Relaxed structures: amorphous SiO2/HfO2 with an oxide layer of 75% B and 25% Sr

Each slab has the added oxide between SiO2 below and HfO2 above. Learned potentials melted, quenched and relaxed it. DFT then relaxed only its middle, for up to 12 steps.

A slab (B6Hf24O107Si24Sr2), relaxed in r2SCAN:
163
Lattice="10.5 0 0 0 10.5 0 0 0 29" pbc="T T F"
O 8.869 8.301 5.373
O 10.175 5.834 5.494
O 0.759 0.532 5.631
O 6.502 7.397 5.62
O 6.655 10.052 5.623
O 0.396 3.266 5.676
O 6.299 2.237 5.76
O 8.28 4 5.775
O 0.887 8.255 5.935
Si 7.415 8.677 6.018
Si 10.03 7.358 6.061
Si 9.808 4.388 6.169
O 5.803 4.938 6.172
Si 6.811 3.659 6.366
Si 0.844 1.93 6.481
Si 6.358 0.833 6.604
Si 0.954 9.727 6.616
Si 6.037 6.415 6.816
O 2.39 1.992 7.044
O 4.859 0.7 7.321
O 2.43 9.941 7.284
O 7.738 0.859 7.503
O 4.779 7.23 7.457
O 9.678 7.114 7.624
O 10.159 9.803 7.638
O 10.222 1.77 7.681
O 7.6 8.695 7.66
Si 3.263 0.778 7.755
O 9.866 4.404 7.784
O 6.827 3.411 7.963
O 7.197 6.24 7.974
Si 9.21 0.554 8.15
Si 8.287 7.394 8.393
O 2.878 5.903 8.525
O 4.265 3.652 8.782
Si 3.914 7.117 8.801
O 1.571 3.735 9.13
Si 5.741 4.292 9.092
Si 10.49 4.076 9.229
O 3.215 0.916 9.382
Si 2.98 4.521 9.407
O 5.215 5.856 9.442
O 8.927 0.088 9.696
O 3.798 8.434 9.652
O 8.534 7.838 9.89
O 9.653 2.875 9.957
O 10.286 5.333 10.268
O 6.34 3.722 10.482
Si 8.426 9.326 10.57
Si 3.646 0.955 10.941
O 3.069 4.868 10.97
O 6.853 9.433 10.999
O 5.222 1.33 11.09
Si 3.582 8.422 11.296
Si 6.278 2.503 11.522
Si 9.31 2.481 11.483
O 2.58 7.234 11.562
O 3.072 9.97 11.581
O 7.797 1.941 11.651
Si 10.158 5.343 11.884
O 9.309 9.085 11.912
O 10.274 1.331 12.045
O 2.788 1.826 11.982
O 5.017 8.331 12.033
B 6.342 8.613 11.983
O 9.594 3.852 12.38
Si 2.683 5.666 12.402
O 9.07 6.411 12.395
O 1.021 5.585 12.687
Hf 1.357 0.655 12.91
Si 8.771 7.904 12.919
O 7.148 8.071 12.95
O 5.865 3.047 12.981
O 3.013 4.25 13.292
O 3.505 6.543 13.61
O 5.679 5.551 13.928
O 0.786 9.585 13.974
Si 6.192 4.031 14.248
O 1.402 1.935 14.337
B 4.653 6.402 14.276
O 9.431 8.128 14.363
Hf 3.278 2.875 14.503
O 4.16 0.826 14.72
B 10.246 9.193 14.738
O 7.653 4.021 14.905
Sr 10.197 3.664 15.008
B 5.06 0.224 15.369
O 5.109 3.45 15.358
O 4.869 7.157 15.428
O 9.901 9.817 15.902
O 2.384 3.767 16.027
O 5.961 10.115 16.014
B 4.319 7.95 16.378
O 3.177 8.694 16.426
Sr 6.356 4.501 17.151
O 1.17 6.033 17.649
O 5.114 8.006 17.557
O 7.858 0.646 17.845
O 1.001 0.656 17.761
Hf 2.456 4.558 17.788
O 4.219 5.492 17.841
Hf 9.644 10.007 17.807
O 8.489 3.55 17.932
O 4.366 0.224 18.05
O 0.434 3.457 17.979
Hf 2.485 9.696 18.048
O 8.154 8.556 18.126
Hf 6.277 9.698 18.15
O 0.567 8.723 18.45
B 9.692 3.538 18.551
O 5.996 2.846 18.948
O 2.813 2.897 19.025
Hf 7.807 1.972 19.343
Hf 4.478 6.89 19.277
Hf 1.035 6.982 19.319
O 2.891 8.184 19.286
Hf 4.422 1.707 19.392
Hf 0.968 1.853 19.368
Hf 7.771 7.129 19.511
O 6.335 5.758 19.668
O 6.117 8.332 19.719
O 9.704 0.518 19.751
O 9.622 6.225 19.761
O 2.57 0.479 19.864
O 6.24 0.493 19.857
O 9.662 3.059 19.852
O 2.648 5.704 19.88
O 0.924 1.68 21.483
O 4.427 1.675 21.483
O 7.932 1.679 21.487
O 0.928 6.931 21.495
O 4.43 6.926 21.492
O 7.935 6.928 21.491
O 0.931 4.404 21.691
O 4.427 4.399 21.681
O 7.932 4.402 21.686
O 4.433 9.649 21.677
O 0.931 9.651 21.683
O 7.936 9.651 21.681
Hf 2.682 0.266 21.963
Hf 6.184 0.266 21.966
Hf 9.683 0.27 21.969
Hf 2.68 5.517 21.979
Hf 6.18 5.517 21.972
Hf 9.682 5.52 21.98
Hf 0.929 2.928 23.073
Hf 4.428 2.928 23.068
Hf 7.93 2.931 23.073
Hf 0.932 8.184 23.078
Hf 4.433 8.182 23.073
Hf 7.934 8.182 23.074
O 2.678 1.635 23.434
O 6.179 1.635 23.439
O 9.68 1.638 23.444
O 2.682 6.889 23.449
O 6.185 6.886 23.444
O 2.681 4.077 23.506
O 6.176 4.077 23.496
O 9.679 4.079 23.505
O 9.681 6.89 23.453
O 2.685 9.332 23.496
O 6.183 9.329 23.494
O 9.683 9.334 23.501

A slab (B6Hf24O107Si24Sr2), relaxed in r2SCAN:
163
Lattice="10.5 0 0 0 10.5 0 0 0 29" pbc="T T F"
O 4.819 0.511 5.351
O 2.461 5.691 5.515
O 5.513 8.206 5.503
O 1.726 8.403 5.618
O 7.354 10.024 5.619
O 10.147 10.12 5.591
O 2.208 0.648 5.679
O 3.628 3.132 5.705
O 5.112 5.533 5.692
O 7.657 6.452 5.656
O 10.402 6.494 5.885
Si 5.764 9.775 5.946
Si 3.611 1.467 6.028
Si 3.704 4.766 6.118
Si 6.106 6.777 6.095
Si 1.202 9.896 6.098
Si 1.471 6.856 6.152
Si 8.765 9.824 6.436
Si 8.962 6.721 6.627
O 8.879 8.307 7.032
O 8.666 0.412 7.625
O 3.866 1.414 7.628
O 5.441 9.821 7.553
O 3.632 4.993 7.738
O 6.324 6.992 7.7
O 1.096 9.805 7.702
O 8.414 3.063 7.773
O 1.766 6.825 7.761
O 8.94 5.704 7.906
Si 5.03 0.634 8.445
Si 7.987 1.631 8.422
O 6.371 1.542 8.495
Si 3.048 6.274 8.583
Si 8.961 4.293 8.703
O 4.09 7.516 8.781
Si 0.899 0.123 9.054
O 0.04 3.918 9.064
Si 5.648 7.053 9.165
O 0.954 1.609 9.372
O 4.256 0.158 9.767
O 8.528 1.38 9.918
O 8.056 4.567 10.021
O 5.85 5.676 9.956
O 6.31 8.275 10.01
O 2.62 5.863 10.055
O 0.695 9.503 10.139
Si 0.681 3.399 10.511
O 2.283 3.209 10.824
O 4.971 3.692 11.029
Si 6.511 4.383 10.96
O 0.572 4.962 11.329
Si 4.074 0.036 11.376
Si 8.564 2.034 11.421
Si 1.838 5.981 11.439
O 10.056 2.699 11.47
O 7.245 2.93 11.591
O 1.094 7.445 11.597
Si 6.436 8.72 11.559
Si 1.231 9.067 11.618
Si 3.656 3.058 11.72
Sr 9.114 6.33 11.74
O 8.072 8.912 11.746
O 2.763 9.593 11.731
O 5.521 10.013 11.882
O 3.844 1.471 12.002
O 6.964 5.327 12.266
O 8.564 0.846 12.538
O 5.86 7.622 12.557
O 0.057 9.555 12.61
O 2.764 5.79 12.696
Si 8.954 9.822 12.837
O 3.446 3.601 13.227
Si 6.45 6.38 13.431
B 3.006 4.823 13.693
O 7.925 6.948 13.965
O 8.53 9.262 14.277
O 5.384 5.781 14.38
B 8.358 7.993 14.845
O 2.784 5.083 14.964
O 8.181 2.724 15.143
Sr 5.875 1.911 15.523
O 3.651 9.371 15.765
B 9.099 3.08 15.915
Hf 4.277 5.785 16.114
O 8.696 7.718 16.08
B 2.364 8.971 16.156
B 4.922 9.027 16.217
O 5.26 7.666 16.344
O 1.428 9.969 16.294
O 5.207 4.029 16.38
O 2.13 7.603 16.36
O 5.783 10.109 16.398
O 10.066 3.463 16.636
B 8.757 8.34 17.382
O 10.021 8.572 17.859
O 4.571 1.893 18.046
O 7.076 2.076 17.975
O 2.071 5.327 17.982
O 7.598 8.518 17.999
O 1.685 2.044 18.117
O 7.155 5.371 18.125
O 4.64 5.724 18.131
Hf 1.05 7.189 18.132
Hf 0.868 0.119 18.167
Hf 5.772 3.738 18.347
Hf 0.653 3.862 18.431
Hf 5.795 0.308 18.504
O 2.063 8.942 18.496
O 4.99 8.961 18.519
O 9.615 0.832 18.622
O 10.079 5.813 18.622
Hf 6.066 7.234 18.615
Hf 3.143 1.972 19.646
O 9.585 3.525 19.607
Hf 8.319 1.874 19.651
Hf 8.397 5.311 19.702
O 4.345 3.728 19.788
Hf 3.283 5.498 19.753
Hf 3.465 8.959 19.864
O 4.335 0.319 19.974
O 1.782 0.317 20.088
O 7.023 0.374 20.087
O 1.826 3.745 20.125
O 7.079 3.672 20.111
O 1.826 7.031 20.068
O 4.464 7.155 20.102
O 7.217 6.94 20.192
O 3.013 1.921 21.813
O 8.266 1.922 21.831
O 3.008 5.42 21.812
O 8.261 5.425 21.83
O 3.014 8.934 21.814
O 8.27 8.931 21.831
O 0.483 1.921 22.017
O 5.74 1.924 22.023
O 0.481 5.42 22.013
O 5.735 5.425 22.017
O 0.486 8.923 22.018
O 5.741 8.926 22.022
Hf 1.601 0.173 22.299
Hf 6.855 0.175 22.316
Hf 1.597 3.671 22.296
Hf 6.851 3.674 22.313
Hf 1.595 7.172 22.295
Hf 6.85 7.175 22.314
Hf 4.26 1.923 23.403
Hf 9.518 1.919 23.413
Hf 4.259 5.423 23.401
Hf 9.515 5.42 23.412
Hf 4.263 8.926 23.401
Hf 9.52 8.921 23.414
O 0.167 0.171 23.834
O 2.969 0.178 23.774
O 5.41 0.173 23.835
O 8.224 0.174 23.792
O 0.163 3.67 23.831
O 2.966 3.675 23.77
O 5.406 3.676 23.831
O 8.22 3.673 23.787
O 0.163 7.168 23.829
O 2.966 7.175 23.764
O 5.405 7.174 23.832
O 8.22 7.174 23.787

A slab (B6Hf24O107Si24Sr2), relaxed in r2SCAN:
163
Lattice="10.5 0 0 0 10.5 0 0 0 28" pbc="T T F"
O 3.032 5.545 5.003
O 1.016 7.548 5.038
O 3.666 2.724 5.08
O 10.329 9.98 5.229
O 8.821 7.913 5.304
O 6.169 8.656 5.428
O 4.324 0.111 5.465
O 1.853 0.997 5.611
O 9.912 2.078 5.725
O 6.963 6.157 5.668
Si 2.386 6.914 5.685
O 3.54 8.05 5.666
Si 10.304 8.427 5.707
Si 3.625 4.202 5.77
Si 3.38 1.358 5.932
Si 0.332 0.782 6.047
Si 7.364 7.682 5.972
Si 4.714 9.126 6.009
O 5.187 4.408 6.137
O 7.902 3.769 6.156
O 10.488 4.592 6.448
Si 6.7 4.818 6.514
Si 9.413 3.357 6.592
O 2.556 3.998 6.993
O 1.871 6.428 7.169
O 10.494 8.426 7.337
Si 1.29 4.928 7.405
O 3.558 1.579 7.539
O 7.48 7.823 7.571
O 4.841 9.188 7.611
O 0.295 0.471 7.65
O 6.757 5.049 8.125
O 9.469 2.91 8.153
Si 10.331 9.633 8.426
O 8.74 9.754 8.707
O 4.723 3.605 8.753
Si 4.363 2.003 8.867
O 0.719 4.794 8.921
O 5.486 0.815 9.033
Si 7.843 8.454 9.006
Si 5.18 9.71 9.1
Si 10.433 3.409 9.359
Si 5.891 4.498 9.368
O 1.122 2.358 9.548
O 6.47 8.93 9.69
O 0.477 9.685 9.923
O 8.659 7.471 10.028
O 5.302 5.8 10.121
O 3.998 9.226 10.126
O 3.566 1.874 10.239
O 6.578 3.533 10.475
O 9.624 3.606 10.741
Si 2.15 2.343 10.832
Si 0.31 0.077 11.301
O 9.477 1.036 11.362
O 1.61 1.009 11.594
O 2.173 3.671 11.678
Si 5.644 6.108 11.684
Si 8.538 7.29 11.658
Si 4.179 8.894 11.712
Si 9.266 2.56 11.947
O 7.188 6.426 11.893
O 4.571 7.304 11.984
Si 6.329 3.342 12.095
Sr 1.945 5.954 12.074
O 5.267 9.957 12.233
O 9.766 6.516 12.405
O 8.262 8.682 12.4
O 5.479 4.695 12.502
O 2.753 8.94 12.467
O 5.451 2.062 12.569
O 7.84 2.982 12.554
O 0.465 9.561 12.563
B 1.736 9.658 13.117
O 10.284 2.675 13.192
Si 5.706 0.629 13.275
O 7.167 0.377 13.88
B 0.729 3.326 13.873
O 0.868 4.687 14.027
O 1.27 7.368 14.185
O 1.992 10.439 14.187
O 5.938 8.145 14.348
Hf 7.707 8.983 14.261
Hf 10.012 6.33 14.445
O 4.678 0.391 14.553
O 3.144 6.027 14.587
O 1.611 2.683 14.71
B 2.488 7.221 14.762
O 8.624 4.955 14.872
O 6.509 3.7 15.085
O 9.085 7.887 15.132
Hf 2.952 1.23 15.309
B 7.598 4.379 15.51
O 3.023 8.257 15.508
O 3.938 2.976 15.626
Hf 2.407 4.483 15.694
Hf 4.985 9.047 15.772
O 6.939 9.271 16.476
O 0.907 5.674 16.59
O 3.655 0.047 16.826
Hf 5.516 3.528 16.883
O 7.525 4.485 16.934
O 4.066 5.105 17.036
O 1.734 3.119 17.305
O 0.78 10.482 17.361
O 4.47 8.121 17.508
O 5.903 1.754 17.566
Hf 2.467 8.853 17.586
O 0.506 8.262 17.817
B 10.487 9.543 17.929
B 2.603 3.409 18.332
O 8.974 7.066 18.287
Hf 7.527 8.74 18.276
O 3.614 2.532 18.548
Hf 0.548 6.238 18.456
Hf 4.543 0.752 18.626
Sr 10.474 1.974 18.633
Hf 7.801 5.502 18.633
Hf 4.433 6.331 18.573
O 6.435 7.076 18.582
O 2.487 7.079 18.655
O 9.359 9.822 18.699
O 5.894 4.632 18.994
O 2.39 4.544 19.084
O 9.663 4.632 19.055
O 6.091 9.896 19.106
O 2.849 9.979 19.138
O 0.812 0.699 20.726
O 4.319 0.701 20.721
O 7.822 0.696 20.73
O 0.809 5.947 20.726
O 4.318 5.946 20.722
O 7.814 5.946 20.726
O 0.813 3.422 20.915
O 4.316 3.425 20.915
O 7.813 3.418 20.915
O 0.817 8.674 20.917
O 4.321 8.676 20.906
O 7.823 8.671 20.917
Hf 2.563 4.543 21.208
Hf 6.067 4.543 21.209
Hf 9.562 4.541 21.208
Hf 2.57 9.794 21.204
Hf 6.073 9.794 21.204
Hf 9.57 9.794 21.215
Hf 0.815 1.958 22.307
Hf 4.317 1.959 22.304
Hf 7.815 1.957 22.31
Hf 0.814 7.208 22.306
Hf 4.317 7.211 22.299
Hf 7.816 7.206 22.308
O 2.571 0.67 22.671
O 6.067 0.67 22.673
O 9.57 0.669 22.687
O 2.564 3.111 22.735
O 6.065 3.111 22.739
O 9.563 3.11 22.735
O 2.564 5.922 22.672
O 6.067 5.92 22.678
O 9.564 5.917 22.678
O 2.57 8.361 22.729
O 6.065 8.362 22.73
O 9.567 8.359 22.742

A slab (B6Hf24O107Si24Sr2), relaxed in r2SCAN:
163
Lattice="10.5 0 0 0 10.5 0 0 0 29" pbc="T T F"
O 9.397 2.346 5.388
O 0.727 4.237 5.421
O 8.346 4.826 5.394
Si 9.644 3.925 5.789
O 1.41 1.772 5.857
O 10.32 10.194 5.878
O 6.551 6.678 6.001
O 3.377 3.662 6.065
Si 10.37 1.303 6.173
Si 1.814 3.294 6.268
O 2.364 9.515 6.382
Si 7.235 5.285 6.511
O 4.699 8.564 6.606
O 6.019 4.172 6.656
Si 0.819 9.331 6.833
O 4.219 6.012 6.926
Si 4.443 4.417 7.049
Si 5.361 7.169 6.993
O 0.429 7.787 7.162
O 9.6 4.135 7.376
Si 3.451 9.07 7.51
O 9.992 1.498 7.755
O 1.483 3.366 7.866
O 7.773 5.666 8.021
O 2.749 7.837 8.348
O 0.869 9.965 8.333
Si 0.24 4.218 8.495
Si 1.226 7.245 8.51
O 5.928 7.349 8.521
O 4.053 10.207 8.513
O 4.112 3.984 8.573
O 0.948 5.666 8.606
Si 10.428 0.563 9.008
Si 7.194 6.624 9.205
O 9.165 9.995 9.234
O 8.377 7.618 9.599
O 0.469 7.872 9.797
O 3.494 1.747 9.925
O 10.096 3.848 9.861
Si 4.306 0.338 9.976
Si 3.652 3.351 10.022
Si 9.542 8.595 9.982
O 5.868 0.836 10.304
O 0.144 0.942 10.582
O 6.82 6.002 10.638
O 7.972 2.751 10.675
O 2.251 3.81 10.8
O 3.716 9.666 10.893
O 4.875 3.763 11.01
Si 6.984 1.557 11.235
Si 9.255 3.625 11.19
O 9.642 9.075 11.557
O 8.084 0.493 11.709
Si 9.693 0.237 11.773
O 8.794 4.96 11.938
Si 7.476 5.918 12.137
O 10.41 2.949 12.151
Si 1.54 3.313 12.208
Si 3.814 8.935 12.367
Si 5.484 3.647 12.5
O 4.593 7.586 12.517
O 6.32 2.251 12.559
O 2.408 2.03 12.754
O 6.362 4.957 12.903
O 2.262 8.789 12.939
O 7.93 7.215 12.977
O 4.496 10.238 13.094
O 9.998 0.232 13.334
O 1.564 4.452 13.387
O 4.306 3.585 13.6
Hf 9.186 8.722 13.755
B 1.737 8.075 13.981
Si 3.312 2.356 14.101
O 0.371 7.945 14.069
B 4.823 0.11 14.336
Sr 4.482 6.115 14.405
O 4.248 1.263 14.813
B 1.488 4.087 14.757
O 2.513 7.404 14.902
O 5.75 9.881 15.034
O 2.224 2.961 15.12
Sr 9.123 1.756 15.321
O 8.692 9.618 15.396
O 0.744 4.69 15.667
O 5.776 4.479 15.877
O 8.179 4.165 16.207
B 2.847 8.058 16.175
O 2.361 9.375 16.154
O 4.402 7.977 16.312
B 6.962 4.728 16.408
Si 5.546 9.118 16.448
O 3.335 5.166 16.451
O 7.58 1.095 17.106
O 6.878 8.374 17.056
O 10.213 0.878 17.388
O 2.575 1.39 17.373
O 2.373 7.284 17.386
Hf 8.583 9.781 17.448
Hf 1.588 5.216 17.499
O 10.341 8.884 17.534
O 5.301 10.3 17.526
O 6.877 5.58 17.591
O 10.198 6.21 17.601
Hf 1.52 10.171 17.743
Hf 4.701 4.725 17.75
Hf 8.908 4.756 18.064
O 0.148 3.7 18.281
O 5.228 2.895 18.367
O 2.913 3.991 18.627
O 3.32 9.708 18.687
Hf 6.791 1.671 18.813
B 4.718 9.926 18.769
Hf 3.276 2.067 18.972
O 8.216 3.1 19.029
Hf 6.738 7.296 19.003
Hf 10.063 1.954 19.093
Hf 10.287 7.56 19.116
O 8.363 8.472 19.093
O 4.849 6.093 19.314
Hf 3.102 7.754 19.251
O 5.195 8.639 19.311
O 8.476 0.577 19.512
O 1.487 6.169 19.523
O 1.338 8.775 19.515
O 4.972 0.644 19.598
O 1.379 1.079 19.578
O 8.421 5.994 19.603
O 3.176 1.941 21.212
O 6.676 1.943 21.212
O 10.17 1.945 21.214
O 3.175 7.193 21.224
O 6.677 7.195 21.225
O 10.168 7.196 21.226
O 3.178 4.667 21.415
O 6.679 4.668 21.417
O 10.178 4.669 21.419
O 3.177 9.914 21.409
O 6.678 9.915 21.412
O 10.177 9.916 21.412
Hf 1.427 0.53 21.695
Hf 4.929 0.529 21.695
Hf 8.427 0.533 21.698
Hf 1.428 5.782 21.709
Hf 4.93 5.781 21.709
Hf 8.427 5.785 21.712
Hf 3.178 3.192 22.798
Hf 6.679 3.192 22.8
Hf 10.178 3.193 22.801
Hf 3.178 8.448 22.804
Hf 6.678 8.447 22.806
Hf 10.176 8.449 22.808
O 1.427 1.899 23.166
O 4.927 1.898 23.167
O 8.426 1.9 23.172
O 1.431 4.34 23.232
O 4.928 4.339 23.23
O 8.429 4.341 23.233
O 1.425 7.153 23.179
O 4.926 7.152 23.18
O 8.425 7.153 23.187
O 1.429 9.595 23.226
O 4.926 9.595 23.227
O 8.428 9.596 23.229

A slab (B6Hf24O107Si24Sr2), relaxed in r2SCAN:
163
Lattice="10.5 0 0 0 10.5 0 0 0 29" pbc="T T F"
O 9.19 0.723 5.348
O 6.332 1.3 5.327
O 3.861 0.31 5.49
O 1.359 10.039 5.574
O 3.289 8.157 5.754
O 3.444 5.372 5.906
Si 7.74 1.018 6.101
Si 2.856 9.693 6.136
Si 10.483 0.13 6.219
Si 4.929 1.329 6.181
O 4.402 2.863 6.261
Si 3.821 6.833 6.533
O 5.456 6.79 6.55
O 7.414 4.981 6.82
O 1.947 3.514 6.906
Si 3.469 4.04 6.856
O 8.003 7.577 6.916
O 7.447 10.14 6.883
O 0.426 1.409 7.089
O 7.867 2.301 7.088
O 9.841 3.925 7.054
O 9.927 9.384 7.092
Si 6.879 6.454 7.245
Si 0.567 2.962 7.48
Si 8.284 3.799 7.516
Si 8.409 9.022 7.521
O 5.157 0.792 7.714
O 3.045 9.826 7.766
O 3.082 6.84 8.011
O 3.98 4.497 8.361
O 5.314 8.679 8.534
Si 4.472 10.071 8.54
O 6.716 6.516 8.864
O 0.556 2.949 9.098
O 8.104 3.951 9.107
O 8.279 9.181 9.113
Si 3.413 5.787 9.206
Si 5.726 7.52 9.649
O 4.531 0.372 10.006
O 2.169 5.312 10.088
O 4.496 6.586 10.136
Si 7.849 3.248 10.549
Si 8.197 8.408 10.53
O 6.615 2.162 10.611
Si 0.279 2.319 10.562
O 8.788 6.917 10.583
O 0.467 0.716 10.78
O 6.583 8.23 10.837
O 9.21 2.475 10.95
Si 5.317 1.278 11.148
Si 1.452 4.764 11.442
O 10.412 5.206 11.445
O 1.338 3.137 11.495
O 7.787 4.555 11.52
O 9.077 9.332 11.498
Si 8.916 5.728 11.676
Si 10.384 10.197 11.909
O 4.501 2.315 12.105
O 2.698 7.578 12.134
O 5.749 0.113 12.253
B 2.449 8.91 12.284
O 1.129 9.273 12.322
O 3.475 9.805 12.314
O 2.273 5.347 12.704
B 4.756 9.789 12.833
B 2.771 6.58 13.062
O 9.682 0.452 13.184
O 8.748 6.335 13.15
Si 4.619 2.439 13.769
O 5.14 9.068 13.894
O 3.644 3.688 14.21
B 10.284 0.962 14.316
O 3.224 6.806 14.326
O 4.005 1.081 14.435
O 6.094 2.617 14.374
Sr 7.169 0.431 14.498
O 1.071 0.792 14.562
O 0.857 3.804 14.696
Si 9.125 6.221 14.716
O 0.164 6.672 14.924
O 9.4 1.623 15.154
Si 2.379 3.827 15.19
O 8.836 4.725 15.313
O 8.15 7.25 15.492
O 2.511 8.925 15.661
Hf 2.621 0.591 15.787
O 5.85 6.769 15.824
Hf 1.827 6.998 15.839
Hf 4.708 8.409 15.762
Hf 9.968 3.284 16.04
O 2.476 2.6 16.275
O 2.51 5.069 16.284
B 7.128 6.743 16.279
O 6.3 9.463 16.314
Sr 6.355 3.816 16.73
O 3.962 10.202 17.165
O 7.65 0.846 17.383
O 7.434 6.075 17.445
O 1.33 0.295 17.452
O 3.803 7.553 17.466
O 1.097 7.583 17.63
O 4.517 2.37 17.742
Si 6.968 9.899 17.729
O 8.68 3.293 17.792
O 0.559 3.311 17.856
Hf 3.071 3.784 18.048
O 7.965 8.713 18.139
Hf 2.49 9.166 18.111
O 4.749 4.921 18.224
B 9.841 3.801 18.635
O 9.846 5.209 18.888
O 6.035 10.273 19.014
Hf 8 7.038 19.126
Hf 0.962 1.286 19.229
Hf 8.133 1.66 19.194
O 2.478 5.353 19.228
Hf 4.294 6.553 19.205
O 9.711 0.439 19.337
Hf 4.569 1.138 19.253
Hf 0.837 6.521 19.347
O 2.707 0.071 19.561
O 2.684 2.625 19.666
O 6.109 7.408 19.695
O 6.27 2.404 19.756
O 9.784 2.911 19.788
O 9.775 7.741 19.813
O 2.653 7.866 19.76
O 0.964 1.408 21.393
O 4.461 1.409 21.395
O 7.963 1.408 21.394
O 0.965 6.659 21.398
O 4.462 6.658 21.398
O 7.96 6.66 21.398
O 0.962 3.929 21.586
O 4.462 3.93 21.591
O 7.963 3.93 21.589
O 0.962 9.179 21.589
O 4.465 9.182 21.587
O 7.961 9.18 21.592
Hf 2.711 2.812 21.879
Hf 6.212 2.813 21.879
Hf 9.712 2.812 21.878
Hf 2.713 8.062 21.882
Hf 6.211 8.061 21.884
Hf 9.712 8.062 21.883
Hf 0.963 0.147 22.975
Hf 4.464 0.147 22.976
Hf 7.963 0.145 22.977
Hf 0.963 5.395 22.977
Hf 4.462 5.396 22.98
Hf 7.962 5.396 22.978
O 6.213 1.43 23.346
O 9.712 1.432 23.347
O 2.711 1.436 23.351
O 2.709 4.244 23.405
O 6.213 4.241 23.408
O 9.713 4.242 23.406
O 2.712 6.686 23.354
O 6.209 6.681 23.354
O 9.712 6.683 23.352
O 2.714 9.496 23.404
O 6.211 9.49 23.413
O 9.713 9.492 23.409

A slab (B6Hf24O107Si24Sr2), relaxed in r2SCAN:
163
Lattice="10.5 0 0 0 10.5 0 0 0 29" pbc="T T F"
O 3.067 4.83 5.381
O 4.667 7.1 5.449
O 5.625 4.54 5.501
O 2.52 8.545 5.576
O 5.421 1.825 5.761
O 1.335 2.779 5.79
O 0.708 10.421 5.833
Si 4.436 5.567 5.895
O 0.04 7.7 5.91
O 4.965 9.688 5.893
O 9.241 5.176 6.021
Si 4.02 8.399 6.185
O 3.071 0.876 6.282
O 7.597 3.036 6.26
Si 1.106 8.886 6.293
Si 1.522 1.25 6.396
Si 5.995 3.208 6.365
Si 2.011 4.146 6.423
Si 4.64 0.647 6.527
Si 10.241 6.297 6.689
O 1.077 5.396 6.877
Si 8.636 4.002 6.99
O 4.352 5.691 7.516
O 9.753 3.099 7.732
O 2.792 3.655 7.776
O 3.855 8.33 7.815
O 1.115 1.322 7.941
O 5.402 3.393 7.89
O 1.316 8.785 7.92
O 5.012 0.699 8.111
O 7.817 4.798 8.147
O 9.558 6.74 8.108
Si 4.153 4.334 8.374
Si 10.461 2.067 8.749
Si 2.661 8.774 8.837
Si 8.626 5.834 9.076
O 2.866 10.32 9.305
O 9.547 0.885 9.394
Si 4.401 0.231 9.607
O 3.955 4.658 9.911
O 7.8 6.915 9.944
O 0.672 2.797 10.047
O 9.511 4.979 10.114
O 2.676 7.857 10.149
O 4.892 9.297 10.382
O 4.425 1.469 10.683
Si 9.418 0.407 10.938
O 6.255 5.3 11.056
O 7.844 0.151 11.157
Si 3.892 8.204 11.194
Si 4.683 5.141 11.253
Si 7.268 6.489 11.412
O 10.301 9.589 11.361
Si 9.804 5.458 11.633
O 10.436 6.943 11.593
Si 0.503 2.749 11.669
O 4.23 6.65 11.695
O 9.822 1.643 11.922
O 6.487 1.861 12.122
Si 4.89 2.184 12.089
O 6.729 7.823 12.12
B 7.072 0.626 12.183
O 4.577 3.819 12.217
O 0.113 4.229 12.272
O 8.37 5.745 12.358
Si 10.325 8.337 12.42
O 1.761 2.287 12.544
O 3.391 9.043 12.464
O 6.895 10.295 13.248
O 8.965 8.549 13.338
Si 7.326 8.721 13.346
O 1.091 8.171 13.406
O 4.297 1.709 13.517
Si 2.505 8.865 13.827
Hf 2.432 1.681 14.303
O 1.938 10.29 14.339
O 7.662 3.508 14.596
O 6.609 8.212 14.662
O 3.472 8.097 14.862
B 8.646 4.166 14.976
Sr 5.341 3.44 15.244
O 9.58 4.921 15.403
O 2.777 3.488 15.497
O 0.901 2.1 15.693
Hf 5.153 7.678 15.882
O 5.922 1.143 16.247
B 1.656 3.11 16.226
O 3.449 0.887 16.269
O 10.422 7.68 16.329
Sr 10.113 10.313 16.283
O 4.698 5.78 16.368
O 7.109 6.737 16.741
B 4.699 0.96 16.781
Hf 9.009 6.268 16.941
B 1.164 7.765 16.933
O 1.665 9.029 17.198
O 1.859 6.623 17.26
O 4.929 8.834 17.446
O 1.498 3.677 17.479
O 8.142 9.452 17.647
Hf 3.115 5.194 17.743
O 8.431 1.722 17.807
O 4.82 3.778 17.827
O 8.029 4.576 17.819
Hf 6.91 0.496 18.043
Hf 2.687 0.001 18.194
O 4.721 0.835 18.189
Hf 6.199 5.506 18.211
O 0.755 0.772 18.358
O 9.379 6.924 18.723
O 4.294 6.4 18.856
Hf 8.292 3.133 19.308
B 10.296 0.568 19.352
Hf 1.153 2.96 19.438
O 6.664 7.109 19.378
Hf 4.91 8.239 19.408
Hf 8.302 8.389 19.361
O 2.843 1.712 19.463
Hf 4.703 2.65 19.486
O 6.581 1.85 19.554
O 2.869 4.284 19.674
O 3.237 9.441 19.727
O 10.056 4.207 19.779
O 6.503 9.642 19.757
O 9.867 9.841 19.762
O 6.462 4.322 19.858
O 9.95 1.731 19.962
O 1.263 3.174 21.492
O 4.76 3.172 21.493
O 8.26 3.173 21.491
O 1.261 8.424 21.49
O 4.76 8.422 21.491
O 8.261 8.423 21.488
O 8.261 0.45 21.684
O 1.263 0.451 21.684
O 4.762 0.45 21.685
O 1.262 5.7 21.685
O 4.761 5.699 21.688
O 8.262 5.699 21.684
Hf 3.011 4.586 21.977
Hf 6.511 4.586 21.976
Hf 10.012 4.587 21.976
Hf 3.011 9.837 21.975
Hf 6.511 9.837 21.974
Hf 10.012 9.838 21.973
Hf 1.262 1.922 23.074
Hf 4.762 1.922 23.076
Hf 8.262 1.922 23.075
Hf 1.262 7.174 23.075
Hf 4.763 7.172 23.075
Hf 8.262 7.173 23.072
O 10.011 3.216 23.448
O 3.009 8.467 23.448
O 6.512 8.468 23.448
O 10.01 8.467 23.445
O 3.013 0.775 23.499
O 6.512 0.777 23.499
O 10.011 0.775 23.498
O 3.009 3.217 23.451
O 6.511 3.218 23.451
O 3.012 6.026 23.5
O 6.513 6.028 23.498
O 10.012 6.026 23.5
